Relaxed structures from a DFT study of an N vacancy near the interface of pseudomorphic Al0.25Ga0.75N on GaN(0001)

They can include metastable forms and reference structures, such as a clean host or a free molecule. Learned potentials proposed many of the starting structures, and made any amorphous part.

A periodic cell (Al40Ga280N319, charge +1), relaxed in HSE06:
639
Lattice="12.7344 11.0283 0 -12.7344 11.0283 0 0 0 25.7721" pbc="T T T"
N -0.001 1.84 0.714
N -4.778 4.594 0.712
N -1.591 4.594 0.713
N 1.589 4.594 0.714
N 4.776 4.594 0.714
N -6.368 7.353 0.668
N -3.185 7.354 0.712
N -0.001 7.352 0.668
N 3.182 7.354 0.713
N 6.366 7.352 0.668
N -11.142 10.109 0.714
N -7.962 10.109 0.714
N -4.775 10.108 0.713
N -1.595 10.108 0.712
N 1.593 10.108 0.711
N 4.772 10.108 0.711
N 7.96 10.108 0.712
N 11.14 10.108 0.713
N -9.552 12.866 0.671
N -6.369 12.869 0.714
N -3.185 12.866 0.668
N -0.001 12.869 0.711
N 3.182 12.866 0.666
N 6.366 12.869 0.711
N 9.55 12.866 0.668
N -4.779 15.622 0.713
N -1.591 15.622 0.712
N 1.589 15.623 0.711
N 4.776 15.623 0.711
N -3.185 18.383 0.712
N -0.001 18.381 0.668
N 3.182 18.383 0.713
Ga -3.185 3.671 1.336
Ga 3.182 3.671 1.339
Ga -4.781 6.436 1.336
Ga -1.588 6.436 1.336
Ga 1.586 6.437 1.337
Ga 4.779 6.437 1.337
Ga -6.368 9.184 1.337
Ga -3.184 9.19 1.349
Ga -0.001 9.185 1.336
Ga 3.182 9.191 1.349
Ga 6.366 9.185 1.336
Ga 9.549 9.19 1.349
Ga -11.139 11.95 1.339
Ga -7.965 11.95 1.339
Ga -4.771 11.95 1.337
Ga -1.597 11.95 1.336
Ga 1.596 11.95 1.335
Ga 4.769 11.95 1.335
Ga 7.962 11.95 1.336
Ga 11.136 11.95 1.337
Ga -3.184 14.699 1.336
Ga -0.001 14.704 1.348
Ga 3.182 14.699 1.335
Ga 6.366 14.704 1.348
Ga -4.781 17.464 1.336
Ga -1.588 17.464 1.336
Ga 1.586 17.464 1.336
Ga 4.779 17.464 1.336
Ga -0.002 20.213 1.337
Ga -0.002 3.677 1.351
Ga -9.552 9.19 1.351
Ga -6.368 14.705 1.351
N -3.185 3.674 3.294
N -0.001 3.676 3.304
N 3.182 3.674 3.297
N -4.778 6.434 3.293
N -1.591 6.434 3.294
N 1.589 6.434 3.295
N 4.776 6.434 3.295
N -9.552 9.191 3.304
N -6.369 9.188 3.295
N -3.185 9.19 3.302
N -0.001 9.188 3.293
N 3.182 9.19 3.301
N 6.366 9.188 3.293
N 9.55 9.19 3.302
N -11.142 11.949 3.296
N -7.962 11.949 3.296
N -4.775 11.949 3.295
N -1.595 11.948 3.293
N 1.592 11.948 3.293
N 4.772 11.948 3.293
N 7.96 11.948 3.293
N 11.14 11.949 3.295
N -6.369 14.704 3.304
N -3.185 14.702 3.294
N -0.001 14.704 3.301
N 3.182 14.702 3.293
N 6.366 14.704 3.301
N -4.778 17.463 3.294
N -1.591 17.463 3.293
N 1.589 17.463 3.293
N 4.776 17.463 3.293
N -0.001 20.217 3.295
Ga -0.002 1.837 3.931
Ga -4.776 4.596 3.929
Ga -1.595 4.596 3.93
Ga 1.591 4.596 3.931
Ga 4.773 4.596 3.931
Ga -6.368 7.352 3.933
Ga -3.185 7.351 3.93
Ga -0.002 7.353 3.933
Ga 3.182 7.352 3.93
Ga 6.366 7.353 3.933
Ga -11.145 10.11 3.931
Ga -7.959 10.11 3.931
Ga -4.777 10.11 3.93
Ga -1.592 10.11 3.93
Ga 1.59 10.11 3.929
Ga 4.775 10.11 3.929
Ga 7.957 10.11 3.93
Ga 11.142 10.11 3.93
Ga -9.552 12.866 3.936
Ga -6.368 12.865 3.931
Ga -3.184 12.867 3.933
Ga -0.001 12.865 3.929
Ga 3.182 12.866 3.932
Ga 6.366 12.865 3.929
Ga 9.549 12.867 3.933
Ga -4.775 15.624 3.93
Ga -1.593 15.624 3.929
Ga 1.592 15.624 3.929
Ga 4.773 15.624 3.929
Ga -3.185 18.38 3.93
Ga -0.001 18.38 3.933
Ga 3.182 18.379 3.93
N -0.001 1.838 5.89
N -4.777 4.595 5.887
N -1.594 4.596 5.888
N 1.591 4.596 5.89
N 4.774 4.596 5.89
N -6.368 7.352 5.889
N -3.185 7.352 5.888
N -0.001 7.352 5.89
N 3.182 7.352 5.888
N 6.366 7.353 5.89
N -11.144 10.11 5.89
N -7.96 10.11 5.89
N -4.777 10.11 5.888
N -1.593 10.11 5.888
N 1.59 10.11 5.887
N 4.774 10.11 5.887
N 7.957 10.11 5.888
N 11.141 10.109 5.888
N -9.552 12.866 5.894
N -6.368 12.866 5.89
N -3.184 12.866 5.889
N -0.001 12.866 5.887
N 3.182 12.866 5.888
N 6.366 12.866 5.887
N 9.549 12.866 5.889
N -4.776 15.624 5.888
N -1.593 15.624 5.887
N 1.591 15.623 5.887
N 4.774 15.623 5.887
N -3.185 18.38 5.888
N -0.001 18.38 5.889
N 3.182 18.38 5.888
Ga -3.186 3.677 6.522
Ga -0.002 3.677 6.521
Ga 3.182 3.677 6.523
Ga -4.776 6.433 6.522
Ga -1.594 6.434 6.522
Ga 1.591 6.435 6.522
Ga 4.774 6.435 6.522
Ga -9.552 9.189 6.521
Ga -6.367 9.19 6.522
Ga -3.184 9.19 6.522
Ga -0.001 9.191 6.522
Ga 3.182 9.191 6.522
Ga 6.366 9.191 6.522
Ga 9.549 9.19 6.522
Ga -11.145 11.947 6.523
Ga -7.959 11.947 6.523
Ga -4.775 11.947 6.522
Ga -1.592 11.947 6.522
Ga 1.59 11.947 6.522
Ga 4.774 11.947 6.522
Ga 7.957 11.947 6.522
Ga 11.14 11.947 6.522
Ga -6.367 14.705 6.521
Ga -3.184 14.705 6.522
Ga -0.001 14.704 6.522
Ga 3.182 14.704 6.522
Ga 6.366 14.704 6.522
Ga -4.776 17.462 6.522
Ga -1.593 17.461 6.522
Ga 1.591 17.46 6.522
Ga 4.774 17.46 6.522
Ga -0.002 20.218 6.522
N -3.185 3.676 8.48
N -0.002 3.677 8.483
N 3.182 3.677 8.486
N -4.776 6.433 8.48
N -1.593 6.434 8.48
N 1.591 6.435 8.48
N 4.774 6.435 8.48
N -9.552 9.189 8.483
N -6.367 9.19 8.48
N -3.184 9.191 8.482
N -0.001 9.191 8.48
N 3.182 9.191 8.482
N 6.366 9.191 8.48
N 9.549 9.191 8.482
N -11.144 11.947 8.486
N -7.96 11.947 8.486
N -4.776 11.947 8.48
N -1.592 11.947 8.479
N 1.59 11.947 8.479
N 4.774 11.947 8.479
N 7.957 11.947 8.479
N 11.14 11.947 8.48
N -6.367 14.705 8.483
N -3.184 14.705 8.48
N -0.001 14.704 8.482
N 3.182 14.704 8.479
N 6.366 14.704 8.482
N -4.776 17.462 8.48
N -1.593 17.461 8.48
N 1.591 17.461 8.48
N 4.774 17.461 8.48
N -0.002 20.218 8.48
Ga -0.006 1.838 9.11
Ga -4.777 4.596 9.114
Ga -1.597 4.597 9.113
Ga 1.589 4.599 9.11
Ga 4.776 4.599 9.11
Ga -6.368 7.35 9.111
Ga -3.185 7.351 9.114
Ga -0.002 7.354 9.111
Ga 3.182 7.353 9.114
Ga 6.367 7.354 9.111
Ga -11.146 10.106 9.11
Ga -7.958 10.106 9.11
Ga -4.776 10.109 9.113
Ga -1.591 10.111 9.114
Ga 1.59 10.111 9.114
Ga 4.775 10.111 9.114
Ga 7.956 10.111 9.114
Ga 11.141 10.109 9.113
Ga -9.552 12.867 9.11
Ga -6.364 12.866 9.11
Ga -3.183 12.867 9.111
Ga 0 12.865 9.114
Ga 3.182 12.866 9.112
Ga 6.365 12.865 9.114
Ga 9.547 12.867 9.111
Ga -4.773 15.626 9.113
Ga -1.593 15.624 9.114
Ga 1.592 15.623 9.114
Ga 4.773 15.623 9.114
Ga -3.184 18.38 9.114
Ga -0.001 18.379 9.111
Ga 3.182 18.376 9.113
N -0.005 1.837 11.074
N -4.775 4.597 11.073
N -1.597 4.597 11.073
N 1.59 4.599 11.074
N 4.774 4.599 11.074
N -3.186 7.35 11.073
N 3.182 7.35 11.074
N -6.369 7.352 11.068
N -0.002 7.353 11.068
N 6.367 7.353 11.068
N -11.147 10.108 11.074
N -7.957 10.107 11.074
N -4.779 10.111 11.074
N -1.591 10.111 11.073
N 1.588 10.111 11.073
N 4.777 10.111 11.073
N 7.956 10.111 11.073
N 11.144 10.111 11.074
N -9.552 12.867 11.084
N -6.365 12.865 11.074
N -3.184 12.867 11.068
N -0.001 12.864 11.073
N 3.182 12.866 11.068
N 6.366 12.864 11.073
N 9.549 12.867 11.068
N -4.773 15.625 11.073
N -1.595 15.625 11.073
N 1.593 15.624 11.073
N 4.772 15.624 11.073
N -3.184 18.378 11.073
N -0.001 18.38 11.068
N 3.182 18.377 11.073
Ga -3.187 3.674 11.709
Ga -0.006 3.679 11.694
Ga 3.182 3.689 11.684
Ga -4.779 6.433 11.709
Ga -1.593 6.436 11.708
Ga 1.587 6.44 11.707
Ga 4.778 6.44 11.707
Ga -9.552 9.185 11.694
Ga -6.365 9.184 11.707
Ga -3.183 9.19 11.697
Ga -0.001 9.19 11.709
Ga 3.182 9.193 11.697
Ga 6.366 9.19 11.709
Ga 9.548 9.19 11.697
Ga -11.154 11.941 11.684
Ga -7.95 11.941 11.684
Ga -4.769 11.947 11.707
Ga -1.593 11.949 11.71
Ga 1.593 11.949 11.71
Ga 4.772 11.949 11.71
Ga 7.958 11.949 11.71
Ga 11.133 11.947 11.707
Ga -6.363 14.707 11.694
Ga -3.182 14.703 11.709
Ga 0 14.704 11.698
Ga 3.182 14.701 11.709
Ga 6.365 14.704 11.698
Ga -4.777 17.464 11.708
Ga -1.591 17.462 11.709
Ga 1.588 17.46 11.709
Ga 4.776 17.46 11.709
Ga -0.005 20.212 11.707
N -0.001 3.676 13.646
N -9.552 9.191 13.646
N -3.186 9.191 13.647
N 3.182 9.189 13.648
N 9.551 9.191 13.647
N -6.368 14.705 13.646
N -0.001 14.704 13.647
N 6.366 14.704 13.647
N -3.185 3.641 13.671
N 3.182 3.644 13.677
N 1.561 6.448 13.672
N 4.804 6.448 13.672
N -4.808 6.452 13.672
N -1.563 6.451 13.671
N -6.371 9.158 13.672
N -0.001 9.154 13.672
N 6.366 9.154 13.672
N -11.116 11.964 13.677
N -7.988 11.964 13.677
N -4.749 11.966 13.672
N -1.624 11.965 13.672
N 1.621 11.964 13.671
N 4.744 11.964 13.671
N 7.989 11.965 13.672
N 11.114 11.966 13.672
N -3.185 14.67 13.671
N 3.182 14.669 13.671
N -4.807 17.479 13.671
N -1.562 17.48 13.672
N 1.561 17.479 13.671
N 4.804 17.479 13.671
N 0.001 20.186 13.672
Al -9.552 12.867 14.101
Ga -0.011 1.846 14.282
Ga -4.78 4.595 14.287
Ga -1.597 4.597 14.285
Ga 1.579 4.6 14.283
Ga 4.786 4.6 14.283
Al -6.369 7.351 14.272
Ga -3.186 7.354 14.286
Al -0.003 7.353 14.272
Ga 3.182 7.357 14.286
Al 6.367 7.353 14.272
Ga -11.142 10.097 14.282
Ga -7.962 10.097 14.282
Ga -4.773 10.108 14.286
Ga -1.594 10.109 14.287
Ga 1.592 10.109 14.287
Ga 4.773 10.109 14.287
Ga 7.959 10.108 14.287
Ga 11.138 10.108 14.286
Ga -6.359 12.875 14.282
Al -3.183 12.867 14.272
Ga -0.001 12.868 14.287
Al 3.182 12.866 14.273
Ga 6.365 12.868 14.287
Al 9.548 12.867 14.272
Ga -4.773 15.625 14.285
Ga -1.589 15.623 14.287
Ga 1.589 15.621 14.287
Ga 4.775 15.621 14.287
Ga -3.184 18.383 14.287
Al -0.001 18.379 14.272
Ga 3.182 18.377 14.285
N 0.024 1.874 16.24
N -4.807 4.58 16.243
N -1.557 4.574 16.242
N 1.572 4.555 16.24
N 4.793 4.555 16.24
N 0.003 7.344 16.168
N 6.362 7.344 16.168
N -6.373 7.361 16.168
N -3.185 7.387 16.243
N 3.182 7.382 16.243
N -11.1 10.114 16.24
N -8.004 10.114 16.24
N -4.75 10.094 16.243
N -1.624 10.09 16.243
N 1.621 10.09 16.244
N 4.744 10.09 16.244
N 7.988 10.09 16.244
N 11.115 10.094 16.243
N -6.394 12.902 16.24
N -3.194 12.867 16.168
N -0.004 12.901 16.244
N 3.182 12.866 16.168
N 6.368 12.901 16.244
N 9.558 12.867 16.168
N -4.812 15.603 16.242
N -1.563 15.608 16.243
N 1.56 15.608 16.243
N 4.805 15.608 16.244
N -3.185 18.415 16.243
N 0.004 18.389 16.168
N 3.182 18.423 16.242
Ga -3.186 3.669 16.848
Al -0.003 3.677 16.848
Ga -4.785 6.439 16.848
Ga -1.587 6.437 16.848
Al -9.552 9.189 16.849
Al -3.184 9.19 16.844
Ga 0 9.181 16.847
Al 3.182 9.191 16.844
Ga 6.365 9.181 16.848
Al 9.549 9.19 16.844
Ga -1.601 11.951 16.847
Ga 1.597 11.951 16.847
Ga 4.767 11.951 16.847
Ga 7.966 11.951 16.847
Al -6.367 14.705 16.848
Ga -3.184 14.698 16.848
Al -0.001 14.705 16.843
Ga 3.182 14.695 16.848
Al 6.366 14.705 16.843
Ga -4.782 17.465 16.848
Ga -1.584 17.467 16.848
Ga 1.585 17.465 16.848
Ga 4.78 17.465 16.849
Ga 3.182 3.667 16.864
Ga 1.587 6.439 16.851
Ga 4.778 6.439 16.851
Ga -6.365 9.185 16.851
Ga -4.769 11.948 16.851
Ga 11.134 11.948 16.851
Ga -11.136 11.952 16.864
Ga -7.968 11.952 16.864
Ga -0.004 20.213 16.851
N -0.001 3.676 18.735
N -9.552 9.191 18.735
N -3.187 9.191 18.735
N 3.182 9.188 18.735
N 9.552 9.191 18.735
N -6.369 14.704 18.735
N -0.001 14.705 18.735
N 6.366 14.705 18.735
N -3.185 3.639 18.803
N 3.182 3.631 18.801
N 1.559 6.447 18.803
N 4.806 6.447 18.803
N -4.81 6.454 18.803
N -1.561 6.452 18.803
N -6.372 9.156 18.803
N -0.001 9.151 18.803
N 6.366 9.151 18.803
N -11.104 11.971 18.801
N -8 11.971 18.801
N -4.749 11.968 18.803
N -1.627 11.966 18.803
N 1.623 11.965 18.803
N 4.742 11.965 18.803
N 7.992 11.966 18.803
N 11.113 11.968 18.803
N -3.185 14.667 18.803
N 3.182 14.667 18.803
N -4.809 17.48 18.803
N -1.559 17.482 18.803
N 1.559 17.481 18.804
N 4.806 17.481 18.804
N 0.002 20.185 18.803
Ga -0.007 1.851 19.416
Ga -4.785 4.592 19.41
Ga -1.59 4.593 19.412
Ga 1.576 4.594 19.416
Ga 4.788 4.594 19.416
Al -6.369 7.351 19.409
Ga -3.186 7.361 19.41
Al -0.003 7.353 19.409
Ga 3.182 7.361 19.413
Al 6.367 7.353 19.409
Ga -11.135 10.098 19.416
Ga -7.969 10.098 19.416
Ga -4.769 10.105 19.413
Ga -1.6 10.105 19.41
Ga 1.597 10.106 19.41
Ga 4.767 10.105 19.41
Ga 7.964 10.105 19.41
Ga 11.134 10.105 19.413
Al -9.552 12.867 19.422
Ga -6.363 12.88 19.416
Al -3.183 12.867 19.409
Ga -0.001 12.874 19.409
Al 3.182 12.866 19.408
Ga 6.366 12.874 19.409
Al 9.548 12.867 19.409
Ga -4.779 15.622 19.412
Ga -1.584 15.62 19.41
Ga 1.584 15.618 19.41
Ga 4.781 15.618 19.41
Ga -3.184 18.389 19.41
Al 0 18.38 19.409
Ga 3.182 18.384 19.412
N -6.369 7.354 21.297
N 0 7.351 21.297
N 6.365 7.351 21.297
N -9.552 12.866 21.301
N -3.186 12.866 21.296
N 3.182 12.866 21.296
N 9.551 12.866 21.296
N -0.001 18.382 21.297
N 0.001 1.875 21.366
N -4.809 4.577 21.366
N -1.56 4.576 21.367
N 1.56 4.575 21.366
N 4.805 4.575 21.366
N -3.185 7.39 21.366
N 3.182 7.388 21.367
N -11.111 10.093 21.366
N -7.993 10.093 21.366
N -4.745 10.091 21.367
N -1.625 10.09 21.366
N 1.623 10.09 21.366
N 4.742 10.09 21.366
N 7.99 10.09 21.366
N 11.11 10.091 21.367
N -6.371 12.903 21.366
N -0.002 12.904 21.366
N 6.367 12.904 21.366
N -4.81 15.604 21.367
N -1.561 15.605 21.366
N 1.558 15.605 21.366
N 4.807 15.605 21.366
N -3.185 18.418 21.366
N 3.182 18.42 21.367
Ga -3.186 3.667 21.973
Al -0.002 3.677 21.976
Ga 3.182 3.668 21.979
Ga -4.784 6.438 21.972
Ga -1.586 6.438 21.973
Ga 1.583 6.439 21.975
Ga 4.782 6.439 21.975
Al -9.552 9.19 21.977
Ga -6.367 9.181 21.975
Al -3.184 9.19 21.973
Ga -0.001 9.182 21.972
Al 3.182 9.191 21.973
Ga 6.366 9.182 21.972
Al 9.549 9.19 21.973
Ga -11.137 11.952 21.979
Ga -7.967 11.952 21.979
Ga -4.767 11.951 21.975
Ga -1.6 11.952 21.972
Ga 1.598 11.952 21.971
Ga 4.767 11.952 21.971
Ga 7.965 11.952 21.972
Ga 11.132 11.951 21.975
Al -6.368 14.705 21.976
Ga -3.184 14.696 21.973
Al -0.001 14.704 21.972
Ga 3.182 14.695 21.971
Al 6.366 14.704 21.972
Ga -4.784 17.466 21.973
Ga -1.585 17.466 21.972
Ga 1.583 17.465 21.973
Ga 4.782 17.465 21.973
Ga -0.002 20.209 21.975
N -3.185 3.636 23.928
N 3.182 3.636 23.93
N -0.001 3.676 23.866
N -4.811 6.453 23.928
N -1.559 6.453 23.928
N 1.556 6.452 23.928
N 4.809 6.452 23.928
N -9.552 9.191 23.866
N -6.369 9.151 23.928
N -3.185 9.191 23.865
N -0.001 9.15 23.927
N 3.182 9.19 23.865
N 6.366 9.15 23.927
N 9.55 9.191 23.865
N -11.109 11.967 23.93
N -7.995 11.967 23.93
N -4.743 11.968 23.928
N -1.628 11.967 23.927
N 1.625 11.967 23.927
N 4.74 11.967 23.927
N 7.993 11.967 23.927
N 11.108 11.968 23.928
N -6.369 14.704 23.866
N -3.185 14.665 23.928
N -0.001 14.705 23.865
N 3.182 14.665 23.927
N 6.366 14.705 23.865
N -4.811 17.481 23.928
N -1.558 17.482 23.928
N 1.556 17.482 23.928
N 4.808 17.482 23.928
N -0.001 20.18 23.928
Ga -0.002 1.844 24.535
Ga -4.782 4.593 24.531
Ga -1.589 4.593 24.533
Ga 1.586 4.593 24.535
Ga 4.779 4.593 24.535
Al -6.369 7.352 24.541
Ga -3.185 7.357 24.532
Al -0.002 7.353 24.541
Ga 3.182 7.358 24.533
Al 6.366 7.353 24.541
Ga -11.139 10.106 24.535
Ga -7.965 10.106 24.535
Ga -4.772 10.107 24.533
Ga -1.597 10.107 24.531
Ga 1.595 10.107 24.531
Ga 4.77 10.107 24.531
Ga 7.962 10.107 24.531
Ga 11.136 10.107 24.533
Al -9.552 12.866 24.545
Ga -6.368 12.872 24.535
Al -3.184 12.867 24.541
Ga -0.001 12.871 24.531
Al 3.182 12.866 24.54
Ga 6.366 12.871 24.531
Al 9.549 12.867 24.541
Ga -4.78 15.621 24.533
Ga -1.588 15.621 24.531
Ga 1.586 15.62 24.531
Ga 4.779 15.62 24.531
Ga -3.184 18.386 24.532
Al -0.001 18.38 24.541
Ga 3.182 18.385 24.532
